Relaxed surfaces of GaCu3 (Pmmn)

Miller indices refer to the conventional cell with roughly a = 4.2 Å, b = 5.2 Å, c = 4.5 Å. A slab's termination, or an adsorbate's site, needn't be the most stable one. Unless it was free, the lattice is the bulk crystal's, which may come from another functional.

A (001) slab (12 Cu and 4 Ga atoms), relaxed in r2SCAN:
16
Lattice="4.1923 0 0 0 5.191 0 0 0 21.5478" pbc="T T F"
Ga 3.144 1.298 7.137
Cu 3.144 3.893 7.177
Cu 1.048 0.008 7.743
Cu 1.048 2.587 7.743
Cu 3.144 2.601 9.329
Cu 3.144 5.186 9.329
Cu 1.048 1.298 9.984
Ga 1.048 3.893 9.993
Ga 3.144 1.298 11.555
Cu 3.144 3.893 11.564
Cu 1.048 0.005 12.219
Cu 1.048 2.59 12.219
Cu 3.144 2.604 13.805
Cu 3.144 5.183 13.805
Cu 1.048 1.298 14.371
Ga 1.048 3.893 14.411

A (001) slab with H added as an adsorbate (24 Cu, 8 Ga and 1 H atoms), relaxed in r2SCAN with the first 16 atoms held:
33
Lattice="4.1923 5.191 0 -4.1923 5.191 0 0 0 21.5478" pbc="T T F"
Ga -1.048 1.298 5.887
Cu -1.048 3.893 5.927
Cu 3.144 3.893 5.927
Ga -1.048 6.489 5.887
Cu 1.048 2.587 6.493
Cu -3.144 5.199 6.493
Cu 1.048 5.199 6.493
Cu 1.048 7.778 6.493
Cu -1.048 2.601 8.079
Cu -1.048 5.186 8.079
Cu 3.144 5.186 8.079
Cu -1.048 7.792 8.079
Cu 1.048 1.298 8.734
Ga -3.144 3.893 8.743
Ga 1.048 3.893 8.743
Cu 1.048 6.489 8.734
Cu -1.047 3.88 10.344
Cu 3.146 3.907 10.344
Ga -1.05 6.489 10.308
Ga 3.142 6.489 10.295
Cu 1.045 2.582 10.95
Cu -3.147 5.204 10.95
Cu 1.047 5.204 10.958
Cu 1.047 7.773 10.958
Cu -1.074 2.618 12.602
Cu -1.091 5.194 12.565
Cu 3.118 5.168 12.602
Cu -1.091 7.784 12.565
Cu 0.998 1.298 13.144
Ga 1.021 3.907 13.124
Cu 0.997 6.489 13.112
Ga 1.021 9.07 13.124
H -0.707 1.298 13.621

A (001) slab with H added as an adsorbate (24 Cu, 8 Ga and 1 H atoms), relaxed in r2SCAN with the first 16 atoms held:
33
Lattice="4.1923 5.191 0 -4.1923 5.191 0 0 0 21.5478" pbc="T T F"
Ga -1.048 1.298 5.887
Cu -1.048 3.893 5.927
Cu 3.144 3.893 5.927
Ga -1.048 6.489 5.887
Cu 1.048 2.587 6.493
Cu -3.144 5.199 6.493
Cu 1.048 5.199 6.493
Cu 1.048 7.778 6.493
Cu -1.048 2.601 8.079
Cu -1.048 5.186 8.079
Cu 3.144 5.186 8.079
Cu -1.048 7.792 8.079
Cu 1.048 1.298 8.734
Ga -3.144 3.893 8.743
Ga 1.048 3.893 8.743
Cu 1.048 6.489 8.734
Ga -1.048 1.298 10.293
Cu -1.048 3.882 10.342
Cu 3.144 3.905 10.342
Ga -1.048 6.488 10.304
Cu 1.049 2.581 10.955
Cu -3.143 5.205 10.955
Cu 1.047 5.205 10.955
Cu 1.047 7.772 10.955
Cu -1.048 2.635 12.587
Cu 3.144 5.149 12.587
Cu -1.048 5.204 12.572
Cu -1.048 7.771 12.571
Cu 1.015 1.297 13.132
Ga 1.048 3.892 13.123
Cu 1.081 6.488 13.132
Ga 1.048 9.083 13.123
H 3.144 6.488 13.608

A (001) slab with H added as an adsorbate (24 Cu, 8 Ga and 1 H atoms), relaxed in r2SCAN with the first 16 atoms held:
33
Lattice="4.1923 5.191 0 -4.1923 5.191 0 0 0 21.5478" pbc="T T F"
Ga -1.048 1.298 5.887
Cu -1.048 3.893 5.927
Cu 3.144 3.893 5.927
Ga -1.048 6.489 5.887
Cu 1.048 2.587 6.493
Cu -3.144 5.199 6.493
Cu 1.048 5.199 6.493
Cu 1.048 7.778 6.493
Cu -1.048 2.601 8.079
Cu -1.048 5.186 8.079
Cu 3.144 5.186 8.079
Cu -1.048 7.792 8.079
Cu 1.048 1.298 8.734
Ga -3.144 3.893 8.743
Ga 1.048 3.893 8.743
Cu 1.048 6.489 8.734
Ga -1.048 1.298 10.291
Cu -1.045 3.893 10.29
Cu 3.141 3.893 10.29
Ga -1.048 6.489 10.291
Cu -3.144 5.188 10.939
Cu 1.048 7.79 10.939
Cu 1.048 2.617 11.061
Cu 1.048 5.169 11.061
Cu -1.047 2.611 12.515
Cu -1.047 5.175 12.515
Cu 3.143 5.175 12.515
Cu -1.049 7.802 12.515
Cu -3.144 6.443 13.1
Cu 1.048 6.534 13.1
Ga -3.144 3.893 13.174
Ga 1.048 3.893 13.383
H 1.048 3.893 14.947

A (001) slab with S added as an adsorbate (24 Cu, 8 Ga and 1 S atoms), relaxed in r2SCAN with the first 16 atoms held:
33
Lattice="4.1923 5.191 0 -4.1923 5.191 0 0 0 21.5478" pbc="T T F"
Ga -1.048 1.298 5.887
Cu -1.048 3.893 5.927
Cu 3.144 3.893 5.927
Ga -1.048 6.489 5.887
Cu 1.048 2.587 6.493
Cu -3.144 5.199 6.493
Cu 1.048 5.199 6.493
Cu 1.048 7.778 6.493
Cu -1.048 2.601 8.079
Cu -1.048 5.186 8.079
Cu 3.144 5.186 8.079
Cu -1.048 7.792 8.079
Cu 1.048 1.298 8.734
Ga -3.144 3.893 8.743
Ga 1.048 3.893 8.743
Cu 1.048 6.489 8.734
Ga -1.048 1.298 10.278
Cu -1.048 3.927 10.323
Ga -1.048 6.489 10.316
Cu -1.048 9.05 10.323
Cu 1.025 2.571 10.968
Cu -3.167 5.215 10.968
Cu 1.071 5.215 10.968
Cu 1.071 7.762 10.968
Cu -1.048 2.552 12.547
Cu 3.144 5.234 12.547
Cu -1.048 5.085 12.554
Cu -1.048 7.893 12.554
Ga -3.144 3.893 13.127
Ga 1.048 3.893 13.127
Cu -3.108 6.489 13.229
Cu 1.011 6.489 13.229
S -1.048 6.489 14.345

A (001) slab with S added as an adsorbate (24 Cu, 8 Ga and 1 S atoms), relaxed in r2SCAN with the first 16 atoms held:
33
Lattice="4.1923 5.191 0 -4.1923 5.191 0 0 0 21.5478" pbc="T T F"
Ga -1.048 1.298 5.887
Cu -1.048 3.893 5.927
Cu 3.144 3.893 5.927
Ga -1.048 6.489 5.887
Cu 1.048 2.587 6.493
Cu -3.144 5.199 6.493
Cu 1.048 5.199 6.493
Cu 1.048 7.778 6.493
Cu -1.048 2.601 8.079
Cu -1.048 5.186 8.079
Cu 3.144 5.186 8.079
Cu -1.048 7.792 8.079
Cu 1.048 1.298 8.734
Ga -3.144 3.893 8.743
Ga 1.048 3.893 8.743
Cu 1.048 6.489 8.734
Ga -1.049 1.302 10.306
Cu -1.047 3.885 10.307
Cu 3.135 3.897 10.287
Ga -1.041 6.508 10.281
Cu 1.029 2.591 10.954
Cu -3.118 5.173 10.993
Cu 1.059 5.225 10.983
Cu 1.063 7.796 11.037
Cu -1.01 5.223 12.475
Cu 3.177 5.173 12.513
Cu -1 7.812 12.5
Cu -0.982 2.617 12.559
Ga 1.135 3.879 13.133
Cu -3.069 6.536 13.104
Cu 1.059 6.369 13.239
Ga -3.194 4.067 13.323
S -2.059 2.574 14.581
